Relaxed structures from a DFT study of S substituting for Ti at the (101) twin boundary in C54 TiSi2

They can include metastable forms and reference structures, such as a clean host or a free molecule. Learned potentials proposed many of the starting structures, and made any amorphous part.

A bicrystal and its third vector (SSi112Ti55), relaxed in r2SCAN:
168
Lattice="8.228 4.885 0.0055 -8.228 4.885 -0.0031 0.015 0.007 29.0266" pbc="T T T"
Si 2.457 2.67 0
Si -6.571 5.114 -0.003
Si 1.66 5.114 0
Ti 1.039 1.7 1.985
Ti -5.152 4.144 1.98
Si 0.291 4.14 2.041
Ti 3.075 4.143 1.985
Si -4.403 6.583 2.038
Ti 1.037 6.584 1.985
Si 3.823 6.583 2.04
Si 0.29 9.024 2.038
Si -1.757 1.709 2.062
Si -2.358 4.151 2.064
Si 5.873 4.151 2.071
Si -1.757 6.593 2.067
Si -0.308 0.538 4.126
Si -3.806 2.984 4.125
Ti -1.029 2.978 4.125
Si 1.759 2.959 4.104
Si 4.422 2.984 4.135
Si -5.87 5.398 4.101
Ti -3.086 5.426 4.131
Si -0.308 5.424 4.13
Si 2.357 5.4 4.104
Ti 5.145 5.425 4.137
Si 1.758 7.844 4.101
Ti -1.03 7.867 4.133
Si -2.371 1.82 6.204
Si 0.318 1.799 6.192
Si -4.42 4.247 6.189
Ti 1.024 4.244 6.191
Si -1.759 4.258 6.191
Si 3.802 4.253 6.197
Si 6.479 4.272 6.204
Ti -5.139 6.689 6.186
Si -2.353 6.707 6.209
Si 0.31 6.69 6.197
Ti 3.083 6.692 6.186
Ti 1.035 9.13 6.189
Si -0.317 3.061 8.248
Ti -1.029 0.636 8.295
Ti -3.086 3.092 8.291
Si 2.361 3.085 8.272
Ti 5.14 3.11 8.312
Si -6.468 5.524 8.276
Si -3.819 5.531 8.263
Ti -1.011 5.497 8.26
Si 1.756 5.528 8.272
Si 4.406 5.544 8.278
Si -0.309 7.952 8.284
Si 2.373 7.967 8.281
Si -1.986 6.724 10.156
Si 0.306 4.335 10.304
Si 5.779 4.487 10.335
Si 0.417 9.279 10.288
Si -1.709 1.935 10.372
Ti 1.029 1.914 10.371
Si -2.348 4.321 10.38
Ti -5.112 4.356 10.359
Ti 3.054 4.366 10.363
Si -4.443 6.815 10.381
Ti 1.048 6.79 10.386
Si 3.827 6.793 10.369
S -0.988 7.232 12.011
Si -5.867 5.632 12.433
Si -0.341 0.615 12.512
Ti -1.038 3.127 12.503
Si -3.799 3.218 12.471
Si 1.78 3.166 12.454
Si 4.321 3.231 12.521
Si -0.032 5.369 12.485
Si 2.417 5.648 12.463
Ti -3.022 5.661 12.459
Ti 5.165 5.655 12.541
Si 1.893 8.107 12.461
Si 6.605 4.501 14.395
Si 0.412 2.027 14.492
Ti 3.068 2.023 14.522
Si -2.406 2.221 14.525
Ti -7.128 4.479 14.54
Si -4.445 4.49 14.529
Ti 1.059 4.491 14.542
Si -1.646 4.719 14.488
Ti 3.117 6.925 14.531
Si 3.723 4.472 14.562
Si -2.503 7.068 14.575
Si 0.485 6.921 14.687
Si -0.28 0.764 16.532
Ti -1.023 3.221 16.493
Ti 5.187 5.637 16.5
Ti -1.023 8.089 16.506
Si -3.785 3.198 16.575
Si 1.771 3.2 16.602
Si 4.422 3.19 16.592
Si -5.846 5.649 16.614
Ti -3.059 5.628 16.591
Si -0.286 5.649 16.64
Si 2.383 5.654 16.616
Si 1.802 8.096 16.629
Si -1.725 1.948 18.622
Si 5.896 4.394 18.636
Ti 1.054 1.924 18.67
Ti -5.11 4.365 18.673
Si -2.332 4.387 18.661
Si 0.351 4.365 18.686
Ti 3.112 4.367 18.674
Si -4.397 6.808 18.685
Si -1.731 6.837 18.65
Ti 1.069 6.806 18.69
Si 3.846 6.803 18.671
Si 0.331 9.25 18.667
Ti -1.001 0.662 20.713
Ti -3.056 3.098 20.723
Si -0.286 3.099 20.744
Ti 5.174 3.105 20.726
Si -6.45 5.529 20.748
Ti -0.994 5.546 20.727
Si 4.455 5.543 20.743
Si -0.276 7.99 20.742
Si 2.394 3.086 20.755
Si -3.772 5.543 20.751
Si 1.785 5.528 20.761
Si 2.394 7.97 20.756
Si -2.333 1.835 22.808
Si 0.342 1.818 22.818
Si -4.395 4.262 22.816
Si -1.722 4.278 22.809
Ti 1.058 4.259 22.844
Si 3.835 4.261 22.82
Si 6.507 4.279 22.811
Ti -5.113 6.702 22.84
Si -2.332 6.72 22.81
Si 0.341 6.704 22.82
Ti 3.118 6.702 22.844
Ti 1.059 9.145 22.843
Si -0.279 0.556 24.883
Si -3.775 3 24.884
Ti -1 2.997 24.885
Si 1.788 2.97 24.924
Si 4.451 2.999 24.889
Si -5.842 5.412 24.92
Ti -3.054 5.44 24.887
Si -0.277 5.442 24.886
Si 2.387 5.413 24.924
Ti 5.175 5.44 24.89
Ti -1 7.882 24.887
Si 1.788 7.855 24.924
Si -1.727 1.724 26.95
Si -2.327 4.166 26.95
Ti 1.069 1.715 27.042
Ti -5.123 4.158 27.036
Si 0.32 4.156 26.985
Ti 3.106 4.157 27.041
Si 5.901 4.165 26.955
Si -4.374 6.598 26.98
Si -1.728 6.608 26.952
Ti 1.068 6.601 27.042
Si 3.855 6.598 26.985
Si 0.319 9.04 26.983
Ti -3.055 2.881 29.021
Si -0.395 2.882 29.019
Si -3.69 5.325 29.023
Ti -1.029 5.323 29.024
Si 4.539 5.325 29.026
Ti 7.198 5.322 29.026
Si 2.471 7.564 29.026
Ti -3.054 7.766 29.024
Si -0.394 7.767 29.022
